Relaxed structures from a DFT study of these cases:
- an antiparallel bilayer of PtS2 in AbC AcB stacking; under a vertical pressure of 1 GPa, sites lettered from the bottom, anions in capitals
- an antiparallel bilayer of PtS2 midway between AbC AcB and AbC BaC stacking; under a vertical pressure of 1 GPa, sites lettered from the bottom, anions in capitals
- an antiparallel bilayer of PtS2 in AbC CbA stacking; under a vertical pressure of 1 GPa, sites lettered from the bottom, anions in capitals
- an antiparallel bilayer of PtS2 sliding from AbC AcB to AbC BaC stacking; under a vertical pressure of 1 GPa, sites lettered from the bottom, anions in capitals
- an antiparallel bilayer of PtS2 with its upper layer shifted 1/6 of the cell's long diagonal from AbC CbA stacking; under a vertical pressure of 1 GPa, sites lettered from the bottom, anions in capitals
- an antiparallel bilayer of PtS2 with its upper layer shifted 5/12 of the cell's long diagonal from AbC CbA stacking; under a vertical pressure of 1 GPa, sites lettered from the bottom, anions in capitals

They can include metastable forms, forms that only their symmetry keeps from distorting, and reference structures, such as a clean host or a free molecule. Many lattices were held, and may come from another functional.

A free-standing sheet (2 Pt and 4 S atoms), relaxed in r2SCAN+rVV10 under a vertical pressure of 1 GPa:
6
Lattice="3.0547 -1.7636 0 3.0547 1.7636 0 0 0 23" pbc="T T F"
S 0 0 7.232
Pt 2.036 0 8.475
S 4.073 0 9.719
S 4.073 0 13.281
Pt 2.036 0 14.525
S 0 0 15.768

A free-standing sheet (2 Pt and 4 S atoms), relaxed in r2SCAN+rVV10 with the layers' lateral shift held under a vertical pressure of 1 GPa:
6
Lattice="3.0547 -1.7636 0 3.0547 1.7636 0 0 0 23" pbc="T T F"
S 0.003 0 7.391
Pt 2.04 0 8.635
S 4.067 0 9.877
S 5.096 0 13.123
Pt 3.053 0 14.366
S 1.015 0 15.609

A free-standing sheet (2 Pt and 4 S atoms), relaxed in r2SCAN+rVV10 under a vertical pressure of 1 GPa:
6
Lattice="3.0547 -1.7636 0 3.0547 1.7636 0 0 0 23" pbc="T T F"
S 0 0 7.623
Pt 2.036 0 8.87
S 4.073 0 10.106
S 0 0 12.891
Pt 4.073 0 14.133
S 2.036 0 15.378

A free-standing sheet (2 Pt and 4 S atoms), relaxed in r2SCAN+rVV10 with the layers' lateral shift held under a vertical pressure of 1 GPa:
6
Lattice="3.0547 -1.7636 0 3.0547 1.7636 0 0 0 23" pbc="T T F"
S -0.001 0 7.589
Pt 2.034 0 8.835
S 4.076 0 10.073
S 0.508 0 12.926
Pt 4.582 0 14.167
S 2.547 0 15.412

A free-standing sheet (2 Pt and 4 S atoms), relaxed in r2SCAN+rVV10 with the layers' lateral shift held under a vertical pressure of 1 GPa:
6
Lattice="3.0547 -1.7636 0 3.0547 1.7636 0 0 0 23" pbc="T T F"
S 0.001 0 7.56
Pt 2.035 0 8.805
S 4.074 0 10.045
S 1.019 0 12.955
Pt 5.089 0 14.195
S 3.056 0 15.44

A free-standing sheet (2 Pt and 4 S atoms), relaxed in rev-vdW-DF2 under a vertical pressure of 1 GPa:
6
Lattice="3.0714 -1.7733 0 3.0714 1.7733 0 0 0 23" pbc="T T F"
S 0 0 7.266
Pt 2.048 0 8.511
S 4.095 0 9.757
S 4.095 0 13.243
Pt 2.048 0 14.489
S 0 0 15.734

A free-standing sheet (2 Pt and 4 S atoms), relaxed in rev-vdW-DF2 with the layers' lateral shift held under a vertical pressure of 1 GPa:
6
Lattice="3.0714 -1.7733 0 3.0714 1.7733 0 0 0 23" pbc="T T F"
S 0.003 0 7.43
Pt 2.051 0 8.676
S 4.089 0 9.92
S 5.125 0 13.08
Pt 3.069 0 14.324
S 1.021 0 15.57

A free-standing sheet (2 Pt and 4 S atoms), relaxed in rev-vdW-DF2 under a vertical pressure of 1 GPa:
6
Lattice="3.0714 -1.7733 0 3.0714 1.7733 0 0 0 23" pbc="T T F"
S 0 0 7.676
Pt 2.048 0 8.925
S 4.095 0 10.163
S 0 0 12.833
Pt 4.095 0 14.078
S 2.048 0 15.325

A free-standing sheet (2 Pt and 4 S atoms), relaxed in rev-vdW-DF2 with the layers' lateral shift held under a vertical pressure of 1 GPa:
6
Lattice="3.0714 -1.7733 0 3.0714 1.7733 0 0 0 23" pbc="T T F"
S 0 0 7.641
Pt 2.045 0 8.89
S 4.098 0 10.129
S 0.51 0 12.869
Pt 4.607 0 14.112
S 2.562 0 15.359

A free-standing sheet (2 Pt and 4 S atoms), relaxed in rev-vdW-DF2 with the layers' lateral shift held under a vertical pressure of 1 GPa:
6
Lattice="3.0714 -1.7733 0 3.0714 1.7733 0 0 0 23" pbc="T T F"
S 0.001 0 7.612
Pt 2.045 0 8.859
S 4.096 0 10.101
S 1.025 0 12.899
Pt 5.117 0 14.141
S 3.073 0 15.388

A free-standing sheet (2 Pt and 4 S atoms), relaxed in optB86b-vdW under a vertical pressure of 1 GPa:
6
Lattice="3.0691 -1.7719 0 3.0691 1.7719 0 0 0 23" pbc="T T F"
S 0 0 7.265
Pt 2.046 0 8.51
S 4.092 0 9.757
S 4.092 0 13.243
Pt 2.046 0 14.49
S 0 0 15.735

A free-standing sheet (2 Pt and 4 S atoms), relaxed in optB86b-vdW with the layers' lateral shift held under a vertical pressure of 1 GPa:
6
Lattice="3.0691 -1.7719 0 3.0691 1.7719 0 0 0 23" pbc="T T F"
S 0.003 0 7.426
Pt 2.05 0 8.673
S 4.086 0 9.917
S 5.121 0 13.083
Pt 3.067 0 14.328
S 1.02 0 15.574

A free-standing sheet (2 Pt and 4 S atoms), relaxed in optB86b-vdW under a vertical pressure of 1 GPa:
6
Lattice="3.0691 -1.7719 0 3.0691 1.7719 0 0 0 23" pbc="T T F"
S 0 0 7.67
Pt 2.046 0 8.92
S 4.092 0 10.158
S 0 0 12.838
Pt 4.092 0 14.083
S 2.046 0 15.331

A free-standing sheet (2 Pt and 4 S atoms), relaxed in optB86b-vdW with the layers' lateral shift held under a vertical pressure of 1 GPa:
6
Lattice="3.0691 -1.7719 0 3.0691 1.7719 0 0 0 23" pbc="T T F"
S 0 0 7.635
Pt 2.043 0 8.884
S 4.095 0 10.124
S 0.51 0 12.874
Pt 4.603 0 14.118
S 2.56 0 15.366

A free-standing sheet (2 Pt and 4 S atoms), relaxed in optB86b-vdW with the layers' lateral shift held under a vertical pressure of 1 GPa:
6
Lattice="3.0691 -1.7719 0 3.0691 1.7719 0 0 0 23" pbc="T T F"
S 0.001 0 7.605
Pt 2.044 0 8.853
S 4.093 0 10.095
S 1.024 0 12.905
Pt 5.113 0 14.147
S 3.07 0 15.395

A free-standing sheet (2 Pt and 4 S atoms), relaxed in LDA under a vertical pressure of 1 GPa:
6
Lattice="3.0472 -1.7593 0 3.0472 1.7593 0 0 0 23" pbc="T T F"
S 0 0 7.349
Pt 2.031 0 8.561
S 4.063 0 9.774
S 4.063 0 13.226
Pt 2.031 0 14.439
S 0 0 15.651

A free-standing sheet (2 Pt and 4 S atoms), relaxed in LDA with the layers' lateral shift held under a vertical pressure of 1 GPa:
6
Lattice="3.0472 -1.7593 0 3.0472 1.7593 0 0 0 23" pbc="T T F"
S 0.002 0 7.532
Pt 2.036 0 8.745
S 4.057 0 9.957
S 5.084 0 13.043
Pt 3.045 0 14.255
S 1.013 0 15.468

A free-standing sheet (2 Pt and 4 S atoms), relaxed in LDA under a vertical pressure of 1 GPa:
6
Lattice="3.0472 -1.7593 0 3.0472 1.7593 0 0 0 23" pbc="T T F"
S 0 0 7.808
Pt 2.031 0 9.025
S 4.063 0 10.231
S 0 0 12.764
Pt 4.063 0 13.979
S 2.031 0 15.193

A free-standing sheet (2 Pt and 4 S atoms), relaxed in LDA with the layers' lateral shift held under a vertical pressure of 1 GPa:
6
Lattice="3.0472 -1.7593 0 3.0472 1.7593 0 0 0 23" pbc="T T F"
S 0 0 7.774
Pt 2.028 0 8.991
S 4.066 0 10.199
S 0.506 0 12.798
Pt 4.57 0 14.012
S 2.542 0 15.226

A free-standing sheet (2 Pt and 4 S atoms), relaxed in LDA with the layers' lateral shift held under a vertical pressure of 1 GPa:
6
Lattice="3.0472 -1.7593 0 3.0472 1.7593 0 0 0 23" pbc="T T F"
S 0.002 0 7.743
Pt 2.029 0 8.958
S 4.064 0 10.169
S 1.017 0 12.831
Pt 5.076 0 14.042
S 3.049 0 15.257

A free-standing sheet (2 Pt and 4 S atoms), relaxed in r2SCAN+rVV10 with the layers' lateral shift held under a vertical pressure of 1 GPa:
6
Lattice="3.0547 -1.7636 0 3.0547 1.7636 0 0 0 23" pbc="T T F"
S 3.055 1.761 7.485
Pt 2.035 -0.003 8.729
S 4.074 0.006 9.97
S 1.019 0.435 13.03
Pt 5.09 0.444 14.271
S 3.055 0.444 15.515
